Relaxed point defects in HfBa3O5 (Amm2)

Each is one defect in a periodic cell, named by the atoms that it adds and removes. Nearby atoms may have rearranged, and its site needn't be the most stable one. Unless it was free, the lattice is the bulk crystal's, which may come from another functional.

One interstitial H atom (Ba24HHf8O40, charge +1), loosely relaxed in r2SCAN:
73
Lattice="0 11.6761 0 0 0 -11.6895 -9.4756 5.838 -5.8447" pbc="T T T"
O -9.468 13.124 -16.076
Ba -7.54 5.846 -14.64
O -7.385 8.746 -14.634
Ba -4.735 8.864 -14.591
Ba -7.484 11.649 -14.626
Hf -9.47 14.589 -14.622
O -7.368 14.604 -14.646
H -4.736 5.293 -14.023
O -9.468 10.212 -13.16
O -9.461 13.132 -13.162
O -9.454 16.05 -13.16
O -4.736 3.214 -11.959
O -4.729 8.877 -11.79
Ba -2.047 2.939 -11.726
Hf -9.468 5.834 -11.697
O -7.363 5.859 -11.716
O -2.102 5.86 -11.714
Ba -7.458 8.737 -11.703
Ba -2 8.732 -11.705
Hf -9.447 11.677 -11.698
O -7.363 11.682 -11.714
O -2.105 11.681 -11.712
Hf -0.019 11.676 -11.697
Ba -7.422 14.612 -11.724
Ba -4.738 11.557 -11.619
Ba -4.731 5.85 -11.372
O -0.004 1.444 -10.227
O -0.012 4.376 -10.238
O -9.472 7.287 -10.232
O -9.454 10.217 -10.235
O -0.008 10.216 -10.236
O -9.462 13.117 -10.224
O -9.452 16.052 -10.238
O -2.104 2.926 -8.783
Hf -0.017 2.914 -8.781
Ba -7.493 5.835 -8.75
Ba -1.976 5.835 -8.752
O -7.379 8.743 -8.776
O -2.088 8.749 -8.776
Hf -9.471 8.75 -8.778
Ba -7.454 11.665 -8.771
O -4.72 11.68 -8.796
Ba -1.99 11.666 -8.77
Hf -9.448 14.59 -8.781
O -7.362 14.599 -8.784
O -4.735 5.853 -8.724
Ba -4.737 8.785 -8.689
Ba -4.735 14.507 -8.651
O -0.006 1.457 -7.316
O -9.458 13.129 -7.32
O -9.472 16.048 -7.313
O -4.732 2.924 -5.958
Ba -4.731 5.825 -5.958
O -7.386 5.841 -5.853
O -2.079 5.842 -5.851
O -4.729 8.783 -5.939
Ba -4.74 11.611 -5.868
Hf -9.473 11.672 -5.852
O -7.383 11.665 -5.853
O -2.085 11.666 -5.852
Ba -2.005 2.923 -5.835
Ba -7.469 8.746 -5.839
Ba -1.99 8.743 -5.84
Ba -7.461 14.596 -5.837
O -4.732 5.924 -3.067
O -2.097 2.931 -2.957
O -4.727 11.641 -2.978
Ba -4.732 14.31 -2.96
Ba -1.928 5.843 -2.949
O -2.08 8.752 -2.944
Ba -1.973 11.651 -2.935
O -0.004 1.457 -1.47
O -0.009 4.375 -1.472

One interstitial H atom (Ba24HHf8O40, charge -1), loosely relaxed in r2SCAN:
73
Lattice="0 11.6761 0 0 0 -11.6895 -9.4756 5.838 -5.8447" pbc="T T T"
O -9.442 7.299 -16.087
O -9.425 13.137 -16.087
Ba -7.472 5.824 -14.627
O -4.741 5.822 -14.563
Hf -9.47 8.757 -14.618
O -7.384 8.78 -14.614
Ba -7.481 11.673 -14.622
O -7.402 14.619 -14.609
O -9.473 7.305 -13.158
O -4.66 9.128 -12.068
O -7.423 5.683 -11.861
O -4.741 2.972 -11.76
Ba -4.755 5.736 -11.812
Ba -2.019 2.919 -11.694
Hf -9.468 5.835 -11.71
Hf -0.03 5.846 -11.698
Ba -7.345 8.743 -11.691
Ba -2.058 8.776 -11.725
Hf -9.469 11.669 -11.702
O -7.385 11.667 -11.736
Ba -4.734 11.712 -11.705
O -2.088 11.744 -11.688
Ba -7.469 14.597 -11.721
O -2.115 5.906 -11.635
O -0.012 4.38 -10.241
O -9.381 7.3 -10.243
H -5.829 7.296 -10.243
O -9.466 10.213 -10.246
O -0.02 10.221 -10.243
O -9.442 13.137 -10.243
O -9.473 16.065 -10.238
O -2.089 2.86 -8.811
Ba -2.054 5.821 -8.765
Ba -7.35 5.853 -8.794
O -2.116 8.701 -8.838
Hf -9.469 8.765 -8.776
Hf -0.03 8.753 -8.788
O -4.742 11.612 -8.83
Ba -7.476 11.679 -8.766
Ba -2.012 11.683 -8.793
Hf -9.469 14.606 -8.784
O -7.383 14.607 -8.765
Ba -4.757 8.851 -8.687
Ba -4.734 14.572 -8.708
O -7.422 8.914 -8.621
O -4.659 5.48 -8.413
O -0.053 4.392 -7.333
O -9.472 7.299 -7.325
O -0.017 7.301 -7.318
O -0.111 10.209 -7.332
Ba -2.002 2.916 -5.853
Hf -9.471 5.842 -5.869
O -7.387 5.811 -5.866
O -4.741 8.73 -5.917
Ba -2.013 8.749 -5.854
Ba -7.474 8.774 -5.859
O -7.403 11.646 -5.892
Ba -7.481 14.601 -5.863
Ba -4.734 5.838 -5.814
O -2.086 5.86 -5.789
Ba -4.747 11.702 -5.823
O -2.1 11.717 -5.825
O -4.75 14.474 -5.819
O -4.751 11.741 -3.066
O -2.1 2.879 -2.989
O -2.088 8.739 -2.998
Ba -4.734 8.814 -2.951
Ba -2.016 5.852 -2.941
Ba -2.005 11.686 -2.945
Ba -4.747 14.575 -2.948
O -0.123 4.392 -1.467
O -0.014 7.302 -1.477
O -0.05 10.207 -1.465

One interstitial H atom (Ba24HHf8O40, atomic moments summing to 0.4 μB), relaxed in r2SCAN:
73
Lattice="0 11.6761 0 0 0 -11.6895 -9.4756 5.838 -5.8447" pbc="T T T"
O -9.473 7.297 -16.088
O -9.473 13.14 -16.094
O -9.462 16.06 -16.084
Ba -7.494 5.843 -14.631
O -7.381 8.763 -14.626
Ba -7.479 11.666 -14.627
Hf -9.462 14.594 -14.627
O -7.372 14.574 -14.649
O -4.73 11.644 -14.537
H -4.731 5.442 -14.24
O -9.464 7.292 -13.173
O -9.471 10.222 -13.172
O -9.455 13.136 -13.168
O -9.452 16.064 -13.176
Ba -2.093 2.933 -11.72
Hf -9.461 5.837 -11.705
O -7.369 5.857 -11.691
O -2.097 5.862 -11.683
Ba -7.456 8.755 -11.712
Ba -2.006 8.757 -11.711
Hf -9.459 11.681 -11.706
O -7.379 11.65 -11.705
Ba -4.733 11.655 -11.68
O -2.085 11.654 -11.7
Ba -7.37 14.607 -11.719
O -4.731 8.685 -11.594
Ba -4.735 5.96 -11.456
O -4.73 14.282 -11.384
O -0.009 4.378 -10.246
O -9.467 7.3 -10.248
O -9.466 13.135 -10.244
O -9.453 16.054 -10.247
O -2.086 2.921 -8.756
Hf -0.007 2.919 -8.788
Ba -7.476 5.838 -8.771
Ba -1.983 5.838 -8.771
O -7.385 8.75 -8.77
Ba -4.736 8.818 -8.775
O -2.081 8.754 -8.77
Ba -7.461 11.678 -8.786
Ba -2.002 11.678 -8.788
Hf -9.458 14.595 -8.788
O -7.38 14.592 -8.755
Ba -4.734 14.555 -8.757
O -4.73 5.779 -8.75
O -4.73 11.57 -8.658
O -9.47 16.061 -7.328
Ba -4.736 5.878 -5.99
Ba -2 2.923 -5.858
O -7.38 5.838 -5.868
O -2.086 5.841 -5.864
Ba -7.473 8.755 -5.864
Ba -1.986 8.757 -5.863
O -7.385 11.665 -5.854
Ba -4.735 11.661 -5.928
O -2.081 11.67 -5.85
Ba -7.459 14.598 -5.858
O -4.729 8.77 -5.825
O -4.729 14.541 -5.78
O 0 4.384 -4.395
O -4.732 6.171 -3.252
Ba -4.736 14.346 -3.061
O -2.095 2.904 -2.961
Ba -4.735 8.896 -3.007
Hf -0.004 2.918 -2.938
Ba -1.97 5.843 -2.941
O -2.085 8.768 -2.937
Ba -1.983 11.665 -2.937
O -0.012 1.46 -1.478
O -0.015 4.388 -1.487
O -0.003 7.292 -1.484
Hf -0.006 0.005 -0.016
Hf -0.004 5.837 -0.015
